Relaxed structures from a DFT study of S at the coincidence interface of Cu(111) with Si-terminated 3C-SiC(111)

They can include metastable forms and reference structures, such as a clean host or a free molecule. Learned potentials proposed many of the starting structures, and made any amorphous part.

A periodic cell (C36Cu90SSi36), relaxed in r2SCAN with the first 31 atoms held:
163
Lattice="8.8487 2.1895 0 -6.3205 6.5684 0 0 0 24.6907" pbc="T T T"
Si -6.311 6.565 21.035
Si -2.102 2.193 21.056
Si 0.854 2.906 21.062
Si 3.801 3.646 21.059
Si -4.214 4.379 21.062
Si -1.255 5.106 21.078
Si 1.691 5.828 21.056
Si -3.354 7.295 21.056
Si -0.404 8.031 21.062
C 4.23 1.941 21.624
C 2.111 4.128 21.624
C 5.064 4.869 21.624
C 1.278 1.195 21.674
C 7.186 2.686 21.674
C -0.829 3.401 21.689
C -2.945 5.589 21.689
C 0.008 6.327 21.689
C 2.941 7.057 21.674
Cu 1.317 2.078 23.549
Cu -1.25 2.238 23.498
Cu 6.401 2.279 23.549
Cu -0.014 4.308 23.487
Cu -2.566 4.429 23.487
Cu -3.741 6.535 23.498
Cu 1.226 6.544 23.498
Cu -6.311 6.565 23.499
Cu -1.185 6.579 23.487
Cu 3.686 6.581 23.549
Cu 3.895 2.175 23.578
Cu 2.481 4.3 23.578
Cu 5.029 4.463 23.578
Cu -0.013 1.446 0.895
Cu 5.095 1.447 0.899
Cu 2.554 1.451 0.904
Cu -1.283 3.643 0.874
Cu 1.253 3.611 0.898
Cu 3.798 3.639 0.914
Cu 6.316 3.655 0.907
Cu -5.047 5.845 0.897
Cu -2.507 5.846 0.875
Cu 0.014 5.806 0.873
Cu 2.526 5.811 0.905
Cu 5.048 5.858 0.902
Cu 1.282 8.006 0.9
Cu -1.258 5.09 2.946
Cu 1.269 0.716 2.952
Cu -2.53 2.91 2.959
Cu -0.006 2.9 2.95
Cu 2.533 2.898 2.964
Cu 5.066 2.901 2.965
Cu 7.592 2.902 2.958
Cu -3.785 5.105 2.954
Cu 1.267 5.082 2.954
Cu 3.797 5.095 2.966
Cu -2.512 7.282 2.953
Cu 0.013 7.274 2.954
Cu 2.535 7.277 2.958
Cu -1.267 2.171 5.015
Cu 1.263 2.16 5.004
Cu 3.81 2.164 5.013
Cu 6.334 2.167 5.015
Cu -2.526 4.362 5.021
Cu 0.001 4.351 5.019
Cu 2.532 4.352 5.012
Cu 5.06 4.361 5.019
Cu -3.778 6.549 5.011
Cu -1.25 6.541 5.021
Cu 1.268 6.534 5.014
Cu 3.798 6.547 5.016
Cu 2.537 8.729 5.006
Cu -0.029 1.417 7.046
Cu 2.548 1.412 7.041
Cu 1.275 7.988 7.05
Cu 5.095 1.418 7.079
Cu -1.278 3.62 7.089
Cu 1.244 3.609 7.053
Cu 3.82 3.635 7.058
Cu 6.305 3.622 7.082
Cu -5.043 5.823 7.063
Cu -2.512 5.816 7.094
Cu 0.016 5.787 7.095
Cu 2.535 5.815 7.069
Cu 5.049 5.82 7.091
S 2.521 2.857 8.989
Cu 1.25 0.699 9.119
Cu 7.567 2.866 9.101
Cu -3.786 5.103 9.145
Cu 0.031 7.237 9.136
Cu 2.546 7.255 9.102
Cu -2.569 2.891 9.158
Cu -0.072 2.867 9.15
Cu 5.069 2.88 9.197
Cu 1.271 5.041 9.178
Cu -1.259 5.066 9.176
Cu 3.797 5.084 9.19
Cu -2.481 7.26 9.182
Cu 2.537 8.729 11.121
Cu -1.318 2.109 11.181
Cu 6.328 2.068 11.204
Cu 1.241 2.199 11.238
Cu 1.342 6.493 11.185
Cu 3.855 6.548 11.208
Cu -3.786 6.575 11.215
Cu -0.025 4.327 11.285
Cu -2.525 4.353 11.271
Cu -1.232 6.497 11.267
Cu 5.071 4.321 11.354
Cu 3.828 2.119 11.487
Cu 2.545 4.362 11.472
Si 0.007 0.002 13.447
Si -2.091 2.18 13.444
Si -4.184 4.385 13.447
Si -1.254 5.12 13.43
Si 2.942 0.746 13.465
Si 0.854 2.945 13.459
Si 3.806 3.653 13.494
Si 1.71 5.853 13.463
Si -0.418 8.014 13.457
C 1.261 1.232 14.111
C 4.223 1.944 14.126
C 7.169 2.669 14.11
C -0.837 3.415 14.103
C 2.119 4.149 14.129
C 5.078 4.869 14.112
C -2.935 5.609 14.11
C 0.015 6.321 14.117
C 2.975 7.063 14.113
Si 1.269 1.224 16.005
Si 4.222 1.947 16.023
Si 7.171 2.673 16.002
Si -0.833 3.41 16.005
Si 2.119 4.142 16.023
Si 5.071 4.866 16.014
Si -2.938 5.602 16.008
Si 0.013 6.325 16.011
Si 2.967 7.059 16.005
C -0.416 1.705 16.628
C 2.536 2.435 16.638
C 5.489 3.163 16.637
C -2.517 3.899 16.635
C 0.43 4.622 16.641
C 3.386 5.357 16.637
C -4.623 6.09 16.63
C -1.672 6.812 16.641
C 1.278 7.541 16.63
Si -0.413 1.704 18.522
Si 2.538 2.431 18.534
Si 5.489 3.164 18.533
Si -2.52 3.896 18.536
Si 0.429 4.618 18.538
Si 3.381 5.352 18.534
Si -4.624 6.083 18.523
Si -1.672 6.812 18.538
Si 1.275 7.54 18.522
C 3.802 3.648 19.146
C -6.311 6.568 19.143
C -2.092 2.192 19.152
C 0.849 2.911 19.155
C -4.208 4.385 19.154
C -1.254 5.108 19.17
C 1.691 5.841 19.152
C -3.361 7.293 19.153
C -0.403 8.029 19.155

A periodic cell (C36Cu90SSi36), relaxed in r2SCAN with the first 31 atoms held:
163
Lattice="8.8487 2.1895 0 -6.3205 6.5684 0 0 0 24.6907" pbc="T T T"
Si -6.311 6.565 21.035
Si -2.102 2.193 21.056
Si 0.854 2.906 21.062
Si 3.801 3.646 21.059
Si -4.214 4.379 21.062
Si -1.255 5.106 21.078
Si 1.691 5.828 21.056
Si -3.354 7.295 21.056
Si -0.404 8.031 21.062
C 4.23 1.941 21.624
C 2.111 4.128 21.624
C 5.064 4.869 21.624
C 1.278 1.195 21.674
C 7.186 2.686 21.674
C -0.829 3.401 21.689
C -2.945 5.589 21.689
C 0.008 6.327 21.689
C 2.941 7.057 21.674
Cu 1.317 2.078 23.549
Cu -1.25 2.238 23.498
Cu 6.401 2.279 23.549
Cu -0.014 4.308 23.487
Cu -2.566 4.429 23.487
Cu -3.741 6.535 23.498
Cu 1.226 6.544 23.498
Cu -6.311 6.565 23.499
Cu -1.185 6.579 23.487
Cu 3.686 6.581 23.549
Cu 3.895 2.175 23.578
Cu 2.481 4.3 23.578
Cu 5.029 4.463 23.578
Cu -0.022 1.456 0.897
Cu 2.542 1.463 0.907
Cu 5.084 1.461 0.903
Cu 1.241 3.623 0.899
Cu -1.293 3.655 0.875
Cu 3.787 3.653 0.919
Cu 6.304 3.669 0.904
Cu 0.004 5.817 0.874
Cu 2.513 5.825 0.907
Cu -5.057 5.859 0.897
Cu -2.518 5.858 0.877
Cu 5.035 5.871 0.898
Cu 1.27 8.018 0.9
Cu 1.248 0.739 2.96
Cu -2.552 2.935 2.956
Cu -0.028 2.921 2.955
Cu 2.51 2.921 2.969
Cu 5.045 2.928 2.966
Cu 7.565 2.926 2.955
Cu -3.806 5.125 2.959
Cu -1.279 5.114 2.95
Cu 1.244 5.104 2.958
Cu 3.773 5.123 2.967
Cu -2.536 7.306 2.958
Cu -0.01 7.293 2.954
Cu 2.514 7.306 2.957
Cu -1.307 2.201 5.012
Cu 1.236 2.198 5.018
Cu 3.776 2.201 5.02
Cu 6.295 2.194 5.01
Cu 8.82 2.201 5.005
Cu -2.559 4.395 5.023
Cu -0.03 4.383 5.025
Cu 2.504 4.386 5.014
Cu 5.016 4.397 5.017
Cu -3.81 6.581 5.018
Cu -1.288 6.578 5.027
Cu 1.236 6.57 5.012
Cu 3.757 6.584 5.024
Cu -0.045 1.466 7.036
Cu 2.512 1.474 7.074
Cu 5.029 1.475 7.087
Cu -1.319 3.667 7.068
Cu 1.252 3.66 7.067
Cu 3.745 3.663 7.101
Cu 6.24 3.659 7.053
Cu 2.477 5.839 7.082
Cu -5.098 5.865 7.064
Cu -2.559 5.852 7.096
Cu -0.033 5.851 7.086
Cu 4.995 5.865 7.085
Cu 1.228 8.041 7.052
Cu 1.224 0.757 9.103
Cu 7.49 2.884 9.1
Cu -0.041 7.29 9.14
Cu 2.479 7.311 9.11
S -0.309 2.885 9.183
Cu 2.526 2.932 9.179
Cu 5.007 2.939 9.174
Cu -2.694 2.957 9.163
Cu 1.219 5.096 9.169
Cu 3.707 5.124 9.178
Cu -3.862 5.155 9.15
Cu -1.339 5.158 9.193
Cu -2.565 7.334 9.157
Cu 8.798 2.187 11.132
Cu 6.262 2.138 11.205
Cu -1.411 2.175 11.209
Cu 1.143 2.271 11.208
Cu 1.259 6.547 11.196
Cu 3.782 6.608 11.231
Cu -3.859 6.677 11.184
Cu 3.716 2.217 11.33
Cu -0.102 4.418 11.346
Cu 4.98 4.38 11.349
Cu -2.623 4.45 11.311
Cu -1.312 6.59 11.277
Cu 2.467 4.406 11.372
Si -3.351 7.293 13.445
Si -0.409 8.002 13.45
Si -2.076 2.167 13.464
Si 0.852 2.932 13.453
Si 3.815 3.637 13.469
Si -4.169 4.367 13.455
Si -1.236 5.096 13.452
Si 1.723 5.843 13.452
Si -6.294 6.564 13.452
C 1.285 1.22 14.102
C 4.234 1.933 14.117
C 7.183 2.653 14.108
C -0.828 3.397 14.129
C 2.13 4.135 14.111
C 5.087 4.851 14.113
C -2.919 5.592 14.114
C 0.029 6.31 14.115
C 2.989 7.051 14.108
Si 1.283 1.214 15.999
Si 4.231 1.938 16.014
Si 7.182 2.663 16.003
Si -0.825 3.398 16.016
Si 2.128 4.132 16.012
Si 5.079 4.855 16.015
Si -2.926 5.589 16.01
Si 0.024 6.315 16.011
Si 2.977 7.049 16.003
C -0.404 1.693 16.629
C 2.546 2.427 16.634
C 5.499 3.152 16.635
C -2.51 3.887 16.642
C 0.441 4.614 16.641
C 3.393 5.347 16.633
C -4.613 6.08 16.627
C -1.662 6.804 16.639
C 1.289 7.532 16.629
Si -0.406 1.697 18.522
Si 2.544 2.427 18.531
Si 5.494 3.158 18.532
Si -2.516 3.89 18.538
Si 0.436 4.614 18.538
Si 3.385 5.347 18.532
Si -4.618 6.078 18.521
Si -1.666 6.807 18.537
Si 1.281 7.535 18.523
C 3.807 3.644 19.145
C -6.305 6.563 19.143
C -2.087 2.186 19.152
C 0.855 2.907 19.155
C -4.204 4.381 19.155
C -1.249 5.104 19.17
C 1.696 5.837 19.152
C -3.356 7.288 19.151
C -0.398 8.024 19.155

A periodic cell (C36Cu91SSi36), relaxed in r2SCAN with the first 31 atoms held:
164
Lattice="8.8487 2.1895 0 -6.3205 6.5684 0 0 0 24.6907" pbc="T T T"
Si -6.311 6.565 21.035
Si -2.102 2.193 21.056
Si 0.854 2.906 21.062
Si 3.801 3.646 21.059
Si -4.214 4.379 21.062
Si -1.255 5.106 21.078
Si 1.691 5.828 21.056
Si -3.354 7.295 21.056
Si -0.404 8.031 21.062
C 4.23 1.941 21.624
C 2.111 4.128 21.624
C 5.064 4.869 21.624
C 1.278 1.195 21.674
C 7.186 2.686 21.674
C -0.829 3.401 21.689
C -2.945 5.589 21.689
C 0.008 6.327 21.689
C 2.941 7.057 21.674
Cu 1.317 2.078 23.549
Cu -1.25 2.238 23.498
Cu 6.401 2.279 23.549
Cu -0.014 4.308 23.487
Cu -2.566 4.429 23.487
Cu -3.741 6.535 23.498
Cu 1.226 6.544 23.498
Cu -6.311 6.565 23.499
Cu -1.185 6.579 23.487
Cu 3.686 6.581 23.549
Cu 3.895 2.175 23.578
Cu 2.481 4.3 23.578
Cu 5.029 4.463 23.578
Cu 0.01 1.442 0.882
Cu 2.579 1.447 0.888
Cu 5.122 1.449 0.887
Cu -1.256 3.644 0.858
Cu 1.275 3.605 0.885
Cu 3.825 3.636 0.898
Cu 6.341 3.654 0.894
Cu -5.022 5.844 0.88
Cu -2.481 5.847 0.856
Cu 0.041 5.806 0.86
Cu 2.551 5.809 0.89
Cu 5.072 5.857 0.882
Cu 1.308 8.004 0.884
Cu 1.317 0.71 2.922
Cu -2.474 2.914 2.923
Cu 0.04 2.895 2.923
Cu 2.586 2.89 2.932
Cu 5.121 2.899 2.944
Cu 7.636 2.896 2.938
Cu -3.731 5.1 2.918
Cu -1.207 5.097 2.914
Cu 1.319 5.079 2.922
Cu 3.85 5.088 2.926
Cu -2.458 7.279 2.925
Cu 0.066 7.273 2.934
Cu 2.587 7.278 2.928
Cu -1.201 2.163 4.978
Cu 1.332 2.154 4.954
Cu 3.884 2.153 4.973
Cu 6.399 2.155 5.004
Cu 0.069 4.35 4.961
Cu 2.611 4.337 4.957
Cu -2.445 4.365 4.976
Cu 5.148 4.361 4.964
Cu -6.246 6.532 4.971
Cu -3.709 6.538 4.953
Cu -1.179 6.547 4.991
Cu 1.347 6.526 4.97
Cu 3.876 6.528 4.95
Cu 0.075 1.421 6.993
Cu 2.636 1.417 6.974
Cu -1.168 3.617 7.029
Cu 1.35 3.61 6.979
Cu 3.942 3.623 6.982
Cu -4.947 5.768 6.967
Cu -2.432 5.827 7.04
Cu 0.105 5.798 7.019
Cu 2.65 5.782 6.995
Cu 5.174 5.814 7.026
Cu 1.369 7.964 7.026
Cu 5.162 1.422 7.1
Cu 6.411 3.604 7.055
Cu 1.366 0.633 8.918
Cu 2.694 2.924 8.899
Cu -1.167 5.092 9.05
Cu 1.437 5.07 9.026
Cu 2.696 7.237 9.046
Cu 7.702 2.827 9.059
Cu -2.409 2.865 9.087
Cu 0.126 2.868 9.055
Cu -3.649 5.066 9.108
Cu 3.95 5.053 9.066
Cu 0.147 7.198 9.115
Cu 5.187 2.848 9.207
Cu -2.443 7.281 9.164
Cu 2.321 1.652 10.833
Cu -1.252 1.981 11.139
Cu 0.135 4.726 11.075
Cu 4.041 6.415 11.139
Cu -6.011 6.519 11.107
Cu 6.671 1.985 11.215
Cu -2.21 4.214 11.218
Cu 2.807 4.216 11.16
Cu 1.641 6.504 11.159
Cu -1.138 6.608 11.223
Cu 5.263 4.344 11.289
Cu -3.512 6.133 11.447
S 0.728 2.771 11.596
Cu 4.354 2.196 11.684
Si -2.115 2.197 13.448
Si -1.278 5.121 13.436
Si 1.678 5.853 13.445
Si 2.502 8.736 13.448
Si 2.927 0.742 13.503
Si 3.794 3.685 13.492
Si -4.219 4.405 13.455
Si -0.428 8.019 13.472
Si 0.818 2.912 13.723
C 4.199 1.959 14.136
C 7.148 2.681 14.118
C 2.101 4.151 14.138
C 5.057 4.892 14.127
C -2.951 5.605 14.141
C -0.008 6.321 14.12
C 2.945 7.052 14.13
C 1.242 1.194 14.165
C -0.877 3.424 14.163
Si 1.255 1.2 16.049
Si 4.209 1.953 16.034
Si 7.155 2.678 16.01
Si -0.867 3.416 16.047
Si 2.109 4.147 16.044
Si 5.055 4.875 16.024
Si -2.954 5.601 16.032
Si -0.005 6.325 16.014
Si 2.945 7.054 16.015
C -0.432 1.705 16.646
C 2.521 2.433 16.649
C 5.475 3.169 16.642
C -1.686 6.817 16.648
C 1.26 7.544 16.634
C -2.54 3.902 16.666
C 0.415 4.625 16.653
C 3.371 5.358 16.652
C -4.639 6.075 16.655
Si -0.423 1.703 18.535
Si 2.53 2.43 18.544
Si 5.48 3.165 18.538
Si 0.421 4.621 18.547
Si 3.371 5.353 18.544
Si -4.634 6.077 18.539
Si -1.68 6.814 18.545
Si 1.264 7.541 18.526
Si -2.532 3.896 18.554
C -6.32 6.567 19.148
C 5.909 1.462 19.157
C -2.101 2.192 19.158
C 0.841 2.912 19.159
C 3.794 3.648 19.15
C -4.218 4.383 19.166
C -1.262 5.11 19.175
C 1.683 5.843 19.156
C -3.369 7.291 19.157

A slab (C36Cu91SSi36), relaxed in r2SCAN with the first 31 atoms held:
164
Lattice="8.8487 2.1895 0 -6.3205 6.5684 0 0 0 35.41" pbc="T T F"
Si -2.102 2.193 14.074
Si 0.854 2.906 14.081
Si 3.801 3.646 14.077
Si -4.214 4.379 14.081
Si -1.255 5.105 14.096
Si 1.691 5.828 14.074
Si -6.311 6.565 14.053
Si -3.354 7.295 14.074
Si -0.404 8.031 14.081
C 4.23 1.941 14.643
C 2.111 4.127 14.643
C 5.064 4.869 14.643
C 1.278 1.195 14.693
C 7.186 2.686 14.693
C -0.829 3.401 14.708
C -2.944 5.589 14.708
C 0.008 6.327 14.708
C 2.941 7.057 14.693
Cu -1.25 2.238 16.516
Cu -0.014 4.308 16.505
Cu -2.566 4.429 16.505
Cu -3.741 6.535 16.516
Cu 1.226 6.544 16.516
Cu -6.311 6.565 16.517
Cu -1.185 6.579 16.505
Cu 1.317 2.078 16.568
Cu 3.895 2.175 16.596
Cu 6.401 2.278 16.568
Cu 2.481 4.3 16.596
Cu 5.029 4.463 16.596
Cu 3.686 6.581 16.568
S -1.677 6.809 4.819
Si 0.878 2.942 6.394
Si 6.716 4.383 6.396
Si 2.543 8.72 6.388
Si 3.804 3.641 6.52
Si -4.199 4.374 6.514
Si 1.683 5.835 6.514
Si -1.286 5.218 6.555
Si -3.25 7.262 6.555
Si -0.5 7.94 6.556
C 1.314 1.2 6.948
C 7.138 2.638 6.951
C -0.845 3.444 6.952
C 2.115 4.131 7.106
C 5.069 4.859 7.114
C 2.956 7.051 7.093
C 4.216 1.961 7.21
C -2.957 5.576 7.207
C 0.025 6.313 7.21
Si 1.291 1.207 8.955
Si 7.156 2.657 8.958
Si -0.84 3.422 8.961
Si 2.114 4.13 9.019
Si 5.067 4.861 9.022
Si 2.957 7.051 9.009
Si 4.22 1.951 9.085
Si -2.948 5.584 9.082
Si 0.017 6.316 9.084
C -0.414 1.698 9.521
C 2.521 2.424 9.634
C 5.501 3.162 9.636
C -2.511 3.879 9.64
C 0.426 4.603 9.639
C 3.378 5.35 9.627
C -4.639 6.087 9.628
C 1.278 7.55 9.629
C -1.677 6.806 9.676
Si -0.413 1.7 11.506
Si 2.53 2.425 11.549
Si 3.378 5.348 11.543
Si -4.631 6.083 11.541
Si 1.274 7.545 11.541
Si 5.495 3.162 11.55
Si -2.515 3.886 11.555
Si 0.426 4.608 11.555
Si -1.674 6.808 11.576
C 0.007 0.004 12.138
C -2.085 2.185 12.146
C 0.844 2.904 12.149
C 3.801 3.644 12.139
C -4.208 4.381 12.149
C 1.688 5.839 12.147
C -1.254 5.102 12.177
C -3.367 7.29 12.159
C -0.404 8.028 12.162
Cu -0.009 1.45 18.612
Cu 2.556 1.457 18.619
Cu 5.099 1.453 18.612
Cu -1.279 3.649 18.586
Cu 1.255 3.616 18.612
Cu 3.802 3.644 18.626
Cu 6.319 3.66 18.62
Cu 0.018 5.811 18.586
Cu 2.53 5.816 18.619
Cu -5.043 5.852 18.612
Cu -2.504 5.854 18.586
Cu 5.05 5.864 18.613
Cu 1.287 8.01 18.612
Cu 1.27 0.724 20.68
Cu -2.526 2.916 20.676
Cu -0.004 2.907 20.672
Cu 2.532 2.909 20.686
Cu 5.067 2.908 20.687
Cu 7.591 2.907 20.68
Cu -3.783 5.112 20.674
Cu -1.258 5.101 20.66
Cu 1.268 5.092 20.674
Cu 3.8 5.102 20.687
Cu -2.514 7.291 20.674
Cu 0.016 7.281 20.673
Cu 2.539 7.288 20.68
Cu -1.265 2.176 22.739
Cu 1.262 2.176 22.741
Cu 3.796 2.176 22.74
Cu 6.326 2.173 22.741
Cu -2.525 4.369 22.735
Cu -0.001 4.364 22.735
Cu 2.53 4.366 22.74
Cu 5.061 4.367 22.74
Cu -3.786 6.558 22.739
Cu -1.258 6.554 22.735
Cu 1.269 6.552 22.739
Cu 3.798 6.558 22.741
Cu 2.532 8.744 22.743
Cu -0.002 1.448 24.804
Cu 2.527 1.448 24.803
Cu 5.056 1.447 24.805
Cu -1.266 3.637 24.803
Cu 1.263 3.637 24.803
Cu 3.791 3.637 24.803
Cu 6.319 3.635 24.804
Cu -5.055 5.828 24.805
Cu -2.527 5.827 24.803
Cu 0 5.825 24.804
Cu 2.529 5.827 24.805
Cu 5.056 5.826 24.803
Cu 1.264 8.014 24.806
Cu 1.259 0.712 26.86
Cu -2.532 2.9 26.861
Cu -0.005 2.901 26.86
Cu 2.524 2.9 26.861
Cu 5.051 2.9 26.861
Cu 7.579 2.899 26.86
Cu -3.795 5.09 26.86
Cu -1.268 5.089 26.861
Cu 1.261 5.089 26.862
Cu 3.789 5.09 26.862
Cu -2.533 7.278 26.861
Cu -0.004 7.277 26.862
Cu 2.526 7.279 26.861
Cu -1.268 2.168 28.902
Cu 1.26 2.17 28.902
Cu 3.788 2.169 28.903
Cu 6.315 2.168 28.903
Cu -2.532 4.358 28.903
Cu -0.003 4.359 28.903
Cu 2.525 4.359 28.904
Cu 5.053 4.357 28.904
Cu -3.797 6.548 28.901
Cu -1.268 6.547 28.903
Cu 1.261 6.548 28.903
Cu 3.789 6.547 28.903
Cu 2.523 8.737 28.902

A slab (C36Cu91SSi36, net moment 2 μB), relaxed in r2SCAN with the first 31 atoms held:
164
Lattice="8.8487 2.1895 0 -6.3205 6.5684 0 0 0 35.41" pbc="T T F"
Si -2.102 2.193 14.074
Si 0.854 2.906 14.081
Si 3.801 3.646 14.077
Si -4.214 4.379 14.081
Si -1.255 5.105 14.096
Si 1.691 5.828 14.074
Si -6.311 6.565 14.053
Si -3.354 7.295 14.074
Si -0.404 8.031 14.081
C 4.23 1.941 14.643
C 2.111 4.127 14.643
C 5.064 4.869 14.643
C 1.278 1.195 14.693
C 7.186 2.686 14.693
C -0.829 3.401 14.708
C -2.944 5.589 14.708
C 0.008 6.327 14.708
C 2.941 7.057 14.693
Cu -1.25 2.238 16.516
Cu -0.014 4.308 16.505
Cu -2.566 4.429 16.505
Cu -3.741 6.535 16.516
Cu 1.226 6.544 16.516
Cu -6.311 6.565 16.517
Cu -1.185 6.579 16.505
Cu 1.317 2.078 16.568
Cu 3.895 2.175 16.596
Cu 6.401 2.278 16.568
Cu 2.481 4.3 16.596
Cu 5.029 4.463 16.596
Cu 3.686 6.581 16.568
S 5.067 4.866 4.79
Si 0.022 0.008 6.42
Si 2.943 0.731 6.424
Si 0.855 2.902 6.424
Si -1.242 5.119 6.427
Si 1.677 5.84 6.427
Si -0.409 8.008 6.425
Si 3.897 3.738 6.604
Si 6.624 4.413 6.6
Si 4.677 6.435 6.598
C 4.229 1.969 7.026
C 7.155 2.693 7.019
C -0.86 3.396 7.024
C 2.142 4.138 7.025
C -2.948 5.566 7.023
C 2.979 7.033 7.019
C 1.273 1.214 7.078
C 0.009 6.322 7.082
C 5.066 4.863 7.448
Si 1.274 1.213 8.986
Si 4.227 1.952 9
Si 7.165 2.679 8.993
Si -0.844 3.402 8.998
Si 2.125 4.135 9
Si -2.941 5.583 8.998
Si 0.009 6.321 8.983
Si 2.965 7.044 8.993
Si 5.065 4.863 9.229
C -0.414 1.7 9.6
C 2.538 2.429 9.605
C 0.43 4.615 9.593
C -4.626 6.076 9.6
C -1.677 6.808 9.592
C 1.276 7.541 9.584
C 5.497 3.129 9.681
C -2.497 3.913 9.686
C 3.349 5.359 9.681
Si -0.413 1.701 11.527
Si 2.539 2.429 11.535
Si 0.429 4.615 11.538
Si -4.625 6.076 11.527
Si -1.675 6.809 11.538
Si 1.273 7.539 11.524
Si 5.492 3.142 11.575
Si -2.507 3.905 11.58
Si 3.359 5.354 11.574
C 0.85 2.91 12.142
C 3.8 3.645 12.147
C -6.311 6.565 12.132
C -3.363 7.289 12.139
C -2.09 2.187 12.155
C -4.21 4.382 12.158
C -1.245 5.115 12.172
C 1.677 5.843 12.155
C -0.403 8.013 12.158
Cu -0.009 1.45 18.612
Cu 2.556 1.457 18.618
Cu 5.099 1.453 18.612
Cu -1.279 3.649 18.587
Cu 1.255 3.616 18.612
Cu 3.802 3.644 18.626
Cu 6.319 3.66 18.619
Cu 0.019 5.811 18.585
Cu 2.53 5.816 18.619
Cu -5.043 5.852 18.611
Cu -2.504 5.854 18.586
Cu 5.051 5.864 18.613
Cu 1.288 8.01 18.612
Cu 1.27 0.724 20.68
Cu -2.525 2.916 20.676
Cu -0.004 2.907 20.672
Cu 2.533 2.909 20.686
Cu 5.067 2.908 20.687
Cu 7.591 2.908 20.68
Cu -3.783 5.112 20.674
Cu -1.257 5.101 20.66
Cu 1.269 5.092 20.674
Cu 3.801 5.103 20.687
Cu -2.513 7.291 20.674
Cu 0.017 7.281 20.673
Cu 2.539 7.288 20.68
Cu -1.264 2.176 22.739
Cu 1.263 2.177 22.741
Cu 3.796 2.177 22.74
Cu 6.327 2.173 22.74
Cu -2.524 4.369 22.735
Cu -0.001 4.365 22.735
Cu 2.53 4.367 22.739
Cu 5.061 4.367 22.74
Cu -3.786 6.559 22.739
Cu -1.258 6.554 22.735
Cu 1.269 6.552 22.739
Cu 3.798 6.559 22.741
Cu 2.532 8.744 22.743
Cu -0.002 1.448 24.804
Cu 2.527 1.449 24.803
Cu 5.056 1.447 24.804
Cu -1.265 3.637 24.803
Cu 1.263 3.637 24.803
Cu 3.792 3.637 24.803
Cu 6.32 3.636 24.804
Cu -5.055 5.828 24.804
Cu -2.527 5.827 24.803
Cu 0.001 5.825 24.804
Cu 2.529 5.827 24.805
Cu 5.056 5.827 24.803
Cu 1.264 8.014 24.806
Cu 1.259 0.713 26.86
Cu -2.532 2.9 26.861
Cu -0.005 2.901 26.86
Cu 2.525 2.9 26.861
Cu 5.052 2.9 26.861
Cu 7.579 2.899 26.86
Cu -3.795 5.09 26.86
Cu -1.267 5.089 26.861
Cu 1.262 5.09 26.862
Cu 3.79 5.09 26.861
Cu -2.532 7.279 26.861
Cu -0.004 7.278 26.861
Cu 2.527 7.28 26.861
Cu -1.268 2.169 28.902
Cu 1.26 2.17 28.901
Cu 3.788 2.169 28.903
Cu 6.316 2.168 28.903
Cu -2.531 4.358 28.903
Cu -0.003 4.359 28.903
Cu 2.526 4.359 28.904
Cu 5.053 4.358 28.904
Cu -3.797 6.548 28.901
Cu -1.268 6.548 28.903
Cu 1.261 6.548 28.903
Cu 3.79 6.548 28.903
Cu 2.524 8.738 28.902
